Relaxed crystal structures

KLiPbF6 (P-31c), relaxed in PBE0:
{"group": "P-31c", "cell": {"a": 5.482, "c": 11.57}, "sites": [["K", "2b", 0, 0, 0], ["Li", "2c", "1/3", "2/3", 0.25], ["Pb", "2d", "2/3", "1/3", 0.25], ["F", "12i", -0.0003, 0.3741, 0.1518]]}

K8Li8Pb7AlF48 (C2), relaxed in PBE0:
{"group": "C2", "cell": {"a": 10.909, "b": 18.901, "c": 11.552, "beta": 90.16}, "sites": [["K", "4c", 0.0009, 0, 0.2503], ["K", "4c", 0.005, 0.5059, 0.2468], ["K", "4c", 0.2404, 0.2541, 0.2578], ["K", "4c", 0.2435, 0.2501, 0.7459], ["Li", "2a", 0, 0.3348, 0], ["Li", "2a", 0, 0.8363, 0], ["Li", "2b", 0, 0.1748, 0.5], ["Li", "2b", 0, 0.6634, 0.5], ["Li", "4c", 0.2454, 0.41, 0.4769], ["Li", "4c", 0.2486, 0.586, 0.998], ["Pb", "2a", 0, 0.168, 0], ["Pb", "2a", 0, 0.6713, 0], ["Pb", "2b", 0, 0.8306, 0.5], ["Pb", "4c", 0.247, 0.0812, 0.5028], ["Pb", "4c", 0.2495, 0.4186, 0.0003], ["Al", "2b", 0, 0.3241, 0.5], ["F", "4c", 0.0482, 0.4128, 0.571], ["F", "4c", 0.057, 0.2615, 0.5968], ["F", "4c", 0.0623, 0.2519, 0.0985], ["F", "4c", 0.0642, 0.7468, 0.5974], ["F", "4c", 0.0671, 0.7543, 0.0971], ["F", "4c", 0.0914, 0.0951, 0.6011], ["F", "4c", 0.0926, 0.4084, 0.0987], ["F", "4c", 0.0929, 0.9091, 0.0968], ["F", "4c", 0.0939, 0.0949, 0.0991], ["F", "4c", 0.0948, 0.5898, 0.5942], ["F", "4c", 0.095, 0.5969, 0.0962], ["F", "4c", 0.0956, 0.9012, 0.604], ["F", "4c", 0.1415, 0.3356, 0.4253], ["F", "4c", 0.1547, 0.6601, 0.8989], ["F", "4c", 0.1557, 0.1554, 0.4038], ["F", "4c", 0.1559, 0.3458, 0.9005], ["F", "4c", 0.1562, 0.6533, 0.3984], ["F", "4c", 0.1572, 0.1582, 0.9026], ["F", "4c", 0.1568, 0.8432, 0.4032], ["F", "4c", 0.1578, 0.8458, 0.8996], ["F", "4c", 0.1858, 0.5019, 0.9008], ["F", "4c", 0.1883, 0.0025, 0.9015], ["F", "4c", 0.1892, 0.9966, 0.4047], ["F", "4c", 0.1951, 0.4979, 0.3932]]}

K8Li8Pb7TaF48 (C2), relaxed in PBE0:
{"group": "C2", "cell": {"a": 11.04, "b": 19.106, "c": 11.55, "beta": 90.01}, "sites": [["K", "4c", 0.0017, 0, 0.2493], ["K", "4c", 0.0028, 0.4942, 0.7524], ["K", "4c", 0.2393, 0.244, 0.7494], ["K", "4c", 0.2401, 0.2486, 0.25], ["Li", "2a", 0, 0.1632, 0], ["Li", "2a", 0, 0.6639, 0], ["Li", "2b", 0, 0.3264, 0.5], ["Li", "2b", 0, 0.842, 0.5], ["Li", "4c", 0.2267, 0.0758, 0.4999], ["Li", "4c", 0.2485, 0.9133, 0.0001], ["Pb", "2a", 0, 0.3305, 0], ["Pb", "2a", 0, 0.8296, 0], ["Pb", "2b", 0, 0.1654, 0.5], ["Pb", "4c", 0.2483, 0.4136, 0.5001], ["Pb", "4c", 0.2492, 0.5803, 0.0002], ["Ta", "2b", 0, 0.6648, 0.5], ["F", "4c", 0.0605, 0.2472, 0.9019], ["F", "4c", 0.0622, 0.2562, 0.3966], ["F", "4c", 0.0632, 0.739, 0.407], ["F", "4c", 0.064, 0.747, 0.9018], ["F", "4c", 0.0754, 0.5967, 0.4043], ["F", "4c", 0.093, 0.9029, 0.9027], ["F", "4c", 0.0937, 0.4027, 0.9016], ["F", "4c", 0.0938, 0.5901, 0.9015], ["F", "4c", 0.0949, 0.0911, 0.9025], ["F", "4c", 0.0946, 0.4058, 0.4008], ["F", "4c", 0.0949, 0.9049, 0.4015], ["F", "4c", 0.1021, 0.0875, 0.3935], ["F", "4c", 0.1404, 0.6601, 0.595], ["F", "4c", 0.1536, 0.8396, 0.5931], ["F", "4c", 0.1555, 0.3415, 0.0978], ["F", "4c", 0.156, 0.653, 0.0985], ["F", "4c", 0.1556, 0.8391, 0.0984], ["F", "4c", 0.1578, 0.1532, 0.0975], ["F", "4c", 0.1587, 0.3429, 0.6022], ["F", "4c", 0.1737, 0.1489, 0.597], ["F", "4c", 0.183, 0.499, 0.5917], ["F", "4c", 0.1854, 0.9943, 0.6003], ["F", "4c", 0.1863, 0.4978, 0.0989], ["F", "4c", 0.1888, 0.9969, 0.0972]]}

K8Li8Pb7RhF48 (C2), relaxed in PBE0:
{"group": "C2", "cell": {"a": 10.936, "b": 18.877, "c": 11.581, "beta": 90.06}, "sites": [["K", "4c", 0, 0, 0.2503], ["K", "4c", 0.0017, 0.4997, 0.2501], ["K", "4c", 0.2469, 0.2515, 0.2527], ["K", "4c", 0.2491, 0.2506, 0.7484], ["Li", "2a", 0, 0.3338, 0], ["Li", "2a", 0, 0.8339, 0], ["Li", "2b", 0, 0.1704, 0.5], ["Li", "2b", 0, 0.6657, 0.5], ["Li", "4c", 0.245, 0.4126, 0.4937], ["Li", "4c", 0.2495, 0.5842, 0.9995], ["Pb", "2a", 0, 0.167, 0], ["Pb", "2a", 0, 0.6675, 0], ["Pb", "2b", 0, 0.833, 0.5], ["Pb", "4c", 0.2488, 0.0825, 0.4999], ["Pb", "4c", 0.2499, 0.9171, 0.0003], ["Rh", "2b", 0, 0.3342, 0.5], ["F", "4c", 0.0627, 0.2506, 0.0984], ["F", "4c", 0.0628, 0.7492, 0.5981], ["F", "4c", 0.0642, 0.751, 0.0979], ["F", "4c", 0.0656, 0.2594, 0.5904], ["F", "4c", 0.0767, 0.4033, 0.5923], ["F", "4c", 0.0934, 0.0955, 0.5991], ["F", "4c", 0.0934, 0.4068, 0.0977], ["F", "4c", 0.093, 0.9071, 0.098], ["F", "4c", 0.0938, 0.0936, 0.0982], ["F", "4c", 0.094, 0.5923, 0.5975], ["F", "4c", 0.0936, 0.5938, 0.0978], ["F", "4c", 0.0956, 0.905, 0.5999], ["F", "4c", 0.1501, 0.3383, 0.4106], ["F", "4c", 0.1544, 0.1558, 0.4016], ["F", "4c", 0.1564, 0.1571, 0.9017], ["F", "4c", 0.1563, 0.844, 0.4018], ["F", "4c", 0.1565, 0.3439, 0.9011], ["F", "4c", 0.1569, 0.6558, 0.4021], ["F", "4c", 0.1566, 0.6576, 0.9018], ["F", "4c", 0.1566, 0.8439, 0.9014], ["F", "4c", 0.1872, 0.0008, 0.902], ["F", "4c", 0.1866, 0.5006, 0.9012], ["F", "4c", 0.1889, 0.4989, 0.4008], ["F", "4c", 0.1886, 0.9984, 0.4018]]}

K8Li8Pb7TiF48 (P312), relaxed in PBE0:
{"group": "P312", "cell": {"a": 10.908, "c": 11.569}, "sites": [["K", "2g", 0, 0, 0.2498], ["K", "6l", 0.5012, 0.0044, 0.2479], ["Li", "1c", "1/3", "2/3", 0], ["Li", "1f", "2/3", "1/3", 0.5], ["Li", "3j", 0.8284, 0.1716, 0], ["Li", "3k", 0.1671, 0.8329, 0.5], ["Pb", "1d", "1/3", "2/3", 0.5], ["Pb", "3j", 0.1662, 0.8338, 0], ["Pb", "3k", 0.8335, 0.1665, 0.5], ["Ti", "1e", "2/3", "1/3", 0], ["F", "6l", 0.0002, 0.3132, 0.4013], ["F", "6l", 0.0007, 0.187, 0.5982], ["F", "6l", 0.1854, 0.4997, 0.598], ["F", "6l", 0.1862, 0.4997, 0.0978], ["F", "6l", 0.1904, 0.0019, 0.0992], ["F", "6l", 0.3138, 0.0018, 0.9023], ["F", "6l", 0.5002, 0.1876, 0.5986], ["F", "6l", 0.5184, 0.1994, 0.0911]]}

K8Li8Pb7SiF48 (P312), relaxed in PBE0:
{"group": "P312", "cell": {"a": 10.86, "c": 11.561}, "sites": [["K", "2g", 0, 0, 0.2497], ["K", "6l", 0.5023, 0.0077, 0.2459], ["Li", "1c", "1/3", "2/3", 0], ["Li", "1f", "2/3", "1/3", 0.5], ["Li", "3j", 0.8235, 0.1765, 0], ["Li", "3k", 0.1675, 0.8325, 0.5], ["Pb", "1d", "1/3", "2/3", 0.5], ["Pb", "3j", 0.1657, 0.8343, 0], ["Pb", "3k", 0.8336, 0.1664, 0.5], ["Si", "1e", "2/3", "1/3", 0], ["F", "6l", 0.0003, 0.3135, 0.4007], ["F", "6l", 0.0014, 0.1871, 0.5983], ["F", "6l", 0.1841, 0.4994, 0.598], ["F", "6l", 0.1858, 0.4996, 0.0977], ["F", "6l", 0.193, 0.0031, 0.1006], ["F", "6l", 0.3141, 0.0034, 0.9024], ["F", "6l", 0.5007, 0.1881, 0.5991], ["F", "6l", 0.535, 0.2077, 0.0835]]}

K8Li8Pb7GeF48 (P312), relaxed in PBE0:
{"group": "P312", "cell": {"a": 10.889, "c": 11.567}, "sites": [["K", "2g", 0, 0, 0.2497], ["K", "6l", 0.5019, 0.0053, 0.2473], ["Li", "1c", "1/3", "2/3", 0], ["Li", "1f", "2/3", "1/3", 0.5], ["Li", "3j", 0.8264, 0.1736, 0], ["Li", "3k", 0.1672, 0.8328, 0.5], ["Pb", "1d", "1/3", "2/3", 0.5], ["Pb", "3j", 0.166, 0.834, 0], ["Pb", "3k", 0.8336, 0.1664, 0.5], ["Ge", "1e", "2/3", "1/3", 0], ["F", "6l", 0.0003, 0.3133, 0.4011], ["F", "6l", 0.001, 0.1871, 0.5983], ["F", "6l", 0.185, 0.4995, 0.598], ["F", "6l", 0.1861, 0.4998, 0.0977], ["F", "6l", 0.1919, 0.0026, 0.0996], ["F", "6l", 0.3133, 0.0022, 0.9019], ["F", "6l", 0.5004, 0.1877, 0.5987], ["F", "6l", 0.5251, 0.2011, 0.088]]}

K8Li8Pb7MnF48 (P312), relaxed in PBE0:
{"group": "P312", "cell": {"a": 10.886, "c": 11.574}, "sites": [["K", "2g", 0, 0, 0.2498], ["K", "6l", 0.502, 0.0049, 0.2473], ["Li", "1c", "1/3", "2/3", 0], ["Li", "1f", "2/3", "1/3", 0.5], ["Li", "3j", 0.8262, 0.1738, 0], ["Li", "3k", 0.1672, 0.8328, 0.5], ["Pb", "1d", "1/3", "2/3", 0.5], ["Pb", "3j", 0.1659, 0.8341, 0], ["Pb", "3k", 0.8335, 0.1665, 0.5], ["Mn", "1e", "2/3", "1/3", 0], ["F", "6l", 0.0001, 0.3134, 0.4011], ["F", "6l", 0.001, 0.1871, 0.5982], ["F", "6l", 0.185, 0.4996, 0.598], ["F", "6l", 0.1861, 0.4995, 0.0978], ["F", "6l", 0.1919, 0.0027, 0.0998], ["F", "6l", 0.3134, 0.0024, 0.9021], ["F", "6l", 0.5005, 0.1875, 0.5986], ["F", "6l", 0.5255, 0.2001, 0.0877]]}

K8Li8Pb7SnF48 (P312), relaxed in PBE0:
{"group": "P312", "cell": {"a": 10.943, "c": 11.57}, "sites": [["K", "2g", 0, 0, 0.25], ["K", "6l", 0.5005, 0.0018, 0.249], ["Li", "1c", "1/3", "2/3", 0], ["Li", "1f", "2/3", "1/3", 0.5], ["Li", "3j", 0.8313, 0.1687, 0], ["Li", "3k", 0.1668, 0.8332, 0.5], ["Pb", "1d", "1/3", "2/3", 0.5], ["Pb", "3j", 0.1664, 0.8336, 0], ["Pb", "3k", 0.8334, 0.1666, 0.5], ["Sn", "1e", "2/3", "1/3", 0], ["F", "6l", 0.0003, 0.1871, 0.5981], ["F", "6l", 0.1864, 0.5, 0.598], ["F", "6l", 0.1869, 0.4997, 0.0981], ["F", "6l", 0.1886, 0.0008, 0.0986], ["F", "6l", 0.3129, 0.0002, 0.4015], ["F", "6l", 0.3129, 0.0008, 0.902], ["F", "6l", 0.5, 0.1872, 0.5982], ["F", "6l", 0.5094, 0.1918, 0.0946]]}
